Relaxed structures: P6/mmm YSi2(10-10) on F-43m BAs(110)

6 cells of YSi2(10-10) on 6 of BAs(110), with [1-210] along [1-1-1]; the film is strained by +1.8% and −1.8% in the plane and −0.4% along its normal. The learned potential PET-MAD placed the film on the substrate, for up to three pairs of terminations. DFT then relaxed up to 6 Å on each side of the interface, with the rest of the substrate held and the rest of the film rigid, and the same atoms of each slab alone.

The interface (84 As, 84 B, 48 Si and 24 Y atoms), relaxed in r2SCAN+rVV10:
240
Lattice="6.7606 4.7805 0 -6.7606 9.5609 0 0 0 50.4" pbc="T T F"
As -0.004 1.116 6.969
As -3.384 5.897 6.969
As -0.004 5.897 6.969
As 3.377 5.897 6.969
As -3.384 10.677 6.969
As -0.004 10.677 6.969
B 1.687 2.119 7.496
B -1.693 6.899 7.496
B 1.687 6.899 7.496
B 5.068 6.899 7.496
B -1.693 11.68 7.496
B 1.687 11.68 7.496
As -1.69 3.611 8.81
As 1.69 3.611 8.81
As 5.07 3.611 8.81
B -0.001 4.776 8.795
B 3.379 4.776 8.795
As -5.071 8.392 8.81
As -1.69 8.392 8.81
As 1.69 8.392 8.81
B -3.381 9.556 8.795
B -0.001 9.556 8.795
B 3.379 9.556 8.795
B -0.001 14.337 8.795
As 0.003 1.188 10.496
B 1.693 2.383 10.513
As -3.378 5.969 10.496
As 0.003 5.969 10.496
As 3.383 5.969 10.496
B -1.688 7.164 10.513
B 1.693 7.164 10.513
B 5.073 7.164 10.513
As -3.378 10.749 10.496
As 0.003 10.749 10.496
B -1.688 11.944 10.513
B 1.693 11.944 10.513
B 0 0 12.188
As -1.69 3.585 12.188
As 1.69 3.585 12.188
As 5.07 3.585 12.188
B -3.38 4.78 12.188
B 0 4.781 12.188
B 3.38 4.78 12.188
As -5.07 8.366 12.188
As -1.69 8.366 12.188
As 1.69 8.366 12.188
B -3.38 9.561 12.188
B 0 9.561 12.188
As 0 1.195 13.879
B -1.69 2.39 13.879
B 1.69 2.39 13.879
As -3.38 5.976 13.879
As 0 5.976 13.879
As 3.38 5.976 13.879
B -5.07 7.171 13.879
B -1.69 7.171 13.879
B 1.69 7.171 13.879
As -3.38 10.756 13.879
As 0 10.756 13.879
B -1.69 11.951 13.879
B 0 0 15.569
As -1.69 3.585 15.569
As 1.69 3.585 15.569
As 5.07 3.585 15.569
B -3.38 4.78 15.569
B 0 4.781 15.569
B 3.38 4.78 15.569
As -5.07 8.366 15.569
As -1.69 8.366 15.569
As 1.69 8.366 15.569
B -3.38 9.561 15.569
B 0 9.561 15.569
As 0 1.195 17.259
B -1.69 2.39 17.259
B 1.69 2.39 17.259
As -3.38 5.976 17.259
As 0 5.976 17.259
As 3.38 5.976 17.259
B -5.07 7.171 17.259
B -1.69 7.171 17.259
B 1.69 7.171 17.259
As -3.38 10.756 17.259
As 0 10.756 17.259
B -1.69 11.951 17.259
B 0 0 18.949
As -1.69 3.585 18.949
As 1.69 3.585 18.949
As 5.07 3.585 18.949
B -3.38 4.78 18.949
B 0 4.781 18.949
B 3.38 4.78 18.949
As -5.07 8.366 18.949
As -1.69 8.366 18.949
As 1.69 8.366 18.949
B -3.38 9.561 18.949
B 0 9.561 18.949
As 0 1.195 20.639
B -1.69 2.39 20.639
B 1.69 2.39 20.639
As -3.38 5.976 20.639
As 0 5.976 20.639
As 3.38 5.976 20.639
B -5.07 7.171 20.639
B -1.69 7.171 20.639
B 1.69 7.171 20.639
As -3.38 10.756 20.639
As 0 10.756 20.639
B -1.69 11.951 20.639
B 0 0 22.329
As -1.69 3.585 22.329
As 1.69 3.585 22.329
As 5.07 3.585 22.329
B -3.38 4.78 22.329
B 0 4.781 22.329
B 3.38 4.78 22.329
As -5.07 8.366 22.329
As -1.69 8.366 22.329
As 1.69 8.366 22.329
B -3.38 9.561 22.329
B 0 9.561 22.329
As 0 1.195 24.019
B -1.69 2.39 24.019
B 1.69 2.39 24.019
As -3.38 5.976 24.019
As 0 5.976 24.019
As 3.38 5.976 24.019
B -5.07 7.171 24.019
B -1.69 7.171 24.019
B 1.69 7.171 24.019
As -3.38 10.756 24.019
As 0 10.756 24.019
B -1.69 11.951 24.019
As -1.676 3.574 25.717
As 1.684 3.582 25.716
As 5.059 3.586 25.725
B -3.355 4.775 25.695
B 0.016 4.79 25.717
B 3.362 4.78 25.711
As -5.081 8.36 25.699
As -1.693 8.393 25.674
As 1.705 8.378 25.708
B -0.003 9.544 25.69
B -3.399 9.572 25.703
B -0.002 14.331 25.706
As -3.324 6.012 27.339
B -1.653 7.215 27.325
B 1.672 11.869 27.319
As -0.002 1.168 27.42
B 1.649 2.396 27.423
As 0.013 6.031 27.394
As 3.367 5.969 27.407
B 5.067 7.117 27.383
B 1.715 7.232 27.432
As -3.408 10.739 27.422
As -0.022 10.731 27.365
B -1.699 11.899 27.393
B -3.423 9.377 28.962
B 0.038 14.187 28.952
As -1.694 3.472 29.092
As 1.586 3.685 29.108
B 3.4 4.719 29.07
B -3.165 4.946 29.072
B -0.165 4.867 29.082
As -5.076 8.162 29.06
As -1.668 8.316 29.071
As 1.777 8.653 29.087
As -1.673 13.078 29.109
B -0.047 9.679 29.169
Si -1.548 5.845 30.345
Si 3.685 5.758 30.72
Si -3.876 10.032 30.742
Si -0.408 11.05 30.709
Si 1.164 2.069 30.868
Si 2.122 7.468 31.041
Y -4.189 6.074 31.684
Y 0.18 13.786 31.653
Y -0.737 8.423 31.978
Y -1.72 2.956 32.07
Y 1.25 5.083 32.13
Y -2.782 11.897 32.255
Si -1.451 5.759 32.675
Si -3.624 8.905 32.763
Si 4.29 5.047 32.86
Si -0.074 11.185 32.999
Si 1.08 2.463 33.194
Si 2.092 8.19 33.189
Si -0.673 1.184 34.14
Si -2.889 4.629 34.149
Si -5.158 7.699 34.087
Si 2.749 3.821 34.23
Si 0.352 6.828 34.177
Si -1.827 9.994 34.177
Y -2.376 7.314 35.35
Y -0.134 4.064 35.387
Y 3.309 6.544 35.383
Y 1.069 9.729 35.396
Y -4.589 10.461 35.362
Y -1.191 12.865 35.357
Si -0.642 1.355 36.48
Si 2.738 3.745 36.48
Si -2.896 4.542 36.48
Si 0.484 6.932 36.48
Si -5.149 7.729 36.48
Si -1.769 10.119 36.48
Si 1.048 2.548 37.635
Si 4.429 4.938 37.635
Si -1.205 5.735 37.635
Si 2.175 8.125 37.635
Si -3.459 8.922 37.635
Si -0.078 11.312 37.635
Y -1.77 2.945 38.757
Y 1.61 5.335 38.757
Y -4.023 6.132 38.757
Y -0.643 8.522 38.757
Y -6.277 9.319 38.757
Y -2.897 11.709 38.757
Si 1.049 2.545 39.957
Si 4.429 4.935 39.957
Si -1.205 5.732 39.957
Si 2.175 8.122 39.957
Si -3.458 8.919 39.957
Si -0.078 11.309 39.957
Si -0.642 1.357 41.137
Si 2.738 3.747 41.137
Si -2.896 4.543 41.137
Si 0.485 6.934 41.137
Si -5.149 7.731 41.137
Si -1.769 10.121 41.137
Y -0.075 4.14 42.344
Y 3.306 6.53 42.344
Y -2.328 7.327 42.344
Y 1.052 9.717 42.344
Y -4.582 10.514 42.344
Y -1.201 12.904 42.344
Si -0.64 1.348 43.417
Si 2.741 3.738 43.417
Si -2.893 4.535 43.417
Si 0.487 6.925 43.417
Si -5.147 7.722 43.417
Si -1.767 10.112 43.417

The strained slab of P6/mmm YSi2(10-10) alone (48 Si and 24 Y atoms), relaxed in r2SCAN+rVV10:
72
Lattice="6.7606 4.7805 0 -6.7606 9.5609 0 0 0 25.92" pbc="T T F"
Si 1.029 2.53 6.678
Si 4.409 4.921 6.678
Si -1.225 5.717 6.678
Si 2.156 8.108 6.678
Si -3.478 8.904 6.678
Si -0.098 11.295 6.678
Y -1.788 2.929 7.776
Y 1.592 5.319 7.776
Y -4.042 6.116 7.776
Y -0.661 8.506 7.776
Y -6.295 9.303 7.776
Y -2.915 11.693 7.776
Si 1.028 2.532 8.949
Si 4.408 4.922 8.949
Si -1.225 5.719 8.949
Si 2.155 8.109 8.949
Si -3.479 8.905 8.949
Si -0.099 11.296 8.949
Si -0.661 1.335 10.091
Si 2.719 3.725 10.091
Si -2.914 4.522 10.091
Si 0.466 6.912 10.091
Si -5.168 7.708 10.091
Si -1.788 10.099 10.091
Y -0.098 4.124 11.285
Y 3.282 6.514 11.285
Y -2.352 7.311 11.285
Y 1.029 9.701 11.285
Y -4.605 10.498 11.285
Y -1.225 12.888 11.285
Si -0.662 1.337 12.384
Si 2.719 3.727 12.384
Si -2.915 4.524 12.384
Si 0.465 6.914 12.384
Si -5.169 7.71 12.384
Si -1.788 10.101 12.384
Si 1.029 2.53 13.539
Si 4.409 4.92 13.539
Si -1.225 5.717 13.539
Si 2.156 8.107 13.539
Si -3.478 8.904 13.539
Si -0.098 11.294 13.539
Y -1.789 2.927 14.661
Y 1.591 5.317 14.661
Y -4.043 6.114 14.661
Y -0.662 8.504 14.661
Y -6.296 9.301 14.661
Y -2.916 11.691 14.661
Si 1.029 2.527 15.861
Si 4.41 4.917 15.861
Si -1.224 5.714 15.861
Si 2.156 8.104 15.861
Si -3.478 8.901 15.861
Si -0.098 11.291 15.861
Si -0.662 1.339 17.041
Si 2.719 3.729 17.041
Si -2.915 4.525 17.041
Si 0.465 6.916 17.041
Si -5.169 7.712 17.041
Si -1.788 10.103 17.041
Y -0.094 4.122 18.248
Y 3.286 6.512 18.248
Y -2.347 7.309 18.248
Y 1.033 9.699 18.248
Y -4.601 10.496 18.248
Y -1.221 12.886 18.248
Si -0.659 1.33 19.321
Si 2.721 3.72 19.321
Si -2.913 4.517 19.321
Si 0.468 6.907 19.321
Si -5.166 7.704 19.321
Si -1.786 10.094 19.321
